Relaxed crystal structures

TbCo2In (Pmma), relaxed in r2SCAN:
{"group": "Pmma", "cell": {"a": 4.984, "b": 4.006, "c": 7.275}, "sites": [["Tb", "2e", 0.25, 0, 0.2901], ["Co", "2b", 0, 0.5, 0], ["Co", "2e", 0.25, 0, 0.9178], ["In", "2f", 0.25, 0.5, 0.6492]]}

PrCo2In (Pmma), relaxed in r2SCAN:
{"group": "Pmma", "cell": {"a": 5.171, "b": 4.035, "c": 7.542}, "sites": [["Pr", "2e", 0.25, 0, 0.3015], ["Co", "2b", 0, 0.5, 0], ["Co", "2e", 0.25, 0, 0.9303], ["In", "2f", 0.25, 0.5, 0.6715]]}

Co2CuGe (P-3m1), relaxed in r2SCAN:
{"group": "P-3m1", "cell": {"a": 5.095, "c": 12.528}, "sites": [["Cu", "6i", 0.8357, 0.1643, 0.0837], ["Ge", "2d", "1/3", "2/3", 0.0891], ["Co", "6i", 0.1655, 0.8345, 0.255], ["Ge", "2d", "2/3", "1/3", 0.2516], ["Co", "6i", 0.8339, 0.1661, 0.4159], ["Ge", "2d", "1/3", "2/3", 0.4189]]}

Co2NiCu (R-3m), relaxed in r2SCAN:
{"group": "R-3m", "cell": {"a": 2.481, "c": 48.816}, "sites": [["Ni", "6c", 0, 0, 0.0637], ["Co", "6c", 0, 0, 0.1874], ["Cu", "6c", 0, 0, 0.3119], ["Co", "6c", 0, 0, 0.438]]}

Co2PtCu (P-3m1), relaxed in r2SCAN:
{"group": "P-3m1", "cell": {"a": 5.176, "c": 12.709}, "sites": [["Cu", "6i", 0.832, 0.168, 0.0842], ["Pt", "2d", "1/3", "2/3", 0.0853], ["Co", "6i", 0.4947, 0.5053, 0.2557], ["Pt", "2c", 0, 0, 0.2514], ["Co", "6i", 0.1697, 0.8303, 0.4146], ["Pt", "2d", "2/3", "1/3", 0.418]]}

Co2PtCu (P-3m1), relaxed in r2SCAN:
{"group": "P-3m1", "cell": {"a": 5.203, "c": 18.743}, "sites": [["Pt", "1a", 0, 0, 0], ["Cu", "3e", 0.5, 0, 0], ["Pt", "2d", "1/3", "2/3", 0.1168], ["Cu", "6i", 0.8341, 0.1659, 0.1124], ["Pt", "2d", "2/3", "1/3", 0.2251], ["Co", "6i", 0.1562, 0.8438, 0.2284], ["Pt", "2d", "1/3", "2/3", 0.3365], ["Co", "6i", 0.8424, 0.1576, 0.3347], ["Pt", "2d", "2/3", "1/3", 0.4446], ["Co", "6i", 0.1564, 0.8436, 0.4454]]}

Co2PtCu (R-3m), relaxed in r2SCAN:
{"group": "R-3m", "cell": {"a": 5.203, "c": 74.9}, "sites": [["Cu", "18h", 0.5017, 0.4983, 0.3477], ["Pt", "6c", 0, 0, 0.3472], ["Cu", "18h", 0.4987, 0.5013, 0.0422], ["Pt", "6c", 0, 0, 0.0437], ["Co", "18h", 0.5106, 0.4894, 0.738], ["Pt", "6c", 0, 0, 0.7371], ["Co", "18h", 0.4909, 0.5091, 0.0979], ["Pt", "6c", 0, 0, 0.0983], ["Co", "18h", 0.5105, 0.4895, 0.7923], ["Pt", "6c", 0, 0, 0.7921], ["Co", "18h", 0.4903, 0.5097, 0.153], ["Pt", "6c", 0, 0, 0.153]]}

Co2PtCu (R-3m), relaxed in r2SCAN:
{"group": "R-3m", "cell": {"a": 5.201, "c": 93.592}, "sites": [["Pt", "3a", 0, 0, 0], ["Cu", "9e", 0.5, 0, 0], ["Cu", "18h", 0.4989, 0.5011, 0.3561], ["Pt", "6c", 0, 0, 0.3559], ["Cu", "18h", 0.501, 0.499, 0.7119], ["Pt", "6c", 0, 0, 0.7129], ["Co", "18h", 0.4894, 0.5106, 0.0685], ["Pt", "6c", 0, 0, 0.0678], ["Co", "18h", 0.5091, 0.4909, 0.7564], ["Pt", "6c", 0, 0, 0.7567], ["Co", "18h", 0.4893, 0.5107, 0.1119], ["Pt", "6c", 0, 0, 0.1117], ["Co", "18h", 0.5096, 0.4904, 0.8005], ["Pt", "6c", 0, 0, 0.8004], ["Co", "18h", 0.49, 0.51, 0.1557], ["Pt", "6c", 0, 0, 0.1557]]}

Co2PtCu (P4/nmm), relaxed in r2SCAN:
{"group": "P4/nmm", "origin": 2, "cell": {"a": 2.786, "c": 12.591}, "sites": [["Cu", "2c", 0.25, 0.25, 0.0591], ["Pt", "2c", 0.25, 0.25, 0.8021], ["Co", "2c", 0.25, 0.25, 0.3349], ["Co", "2c", 0.25, 0.25, 0.5568]]}
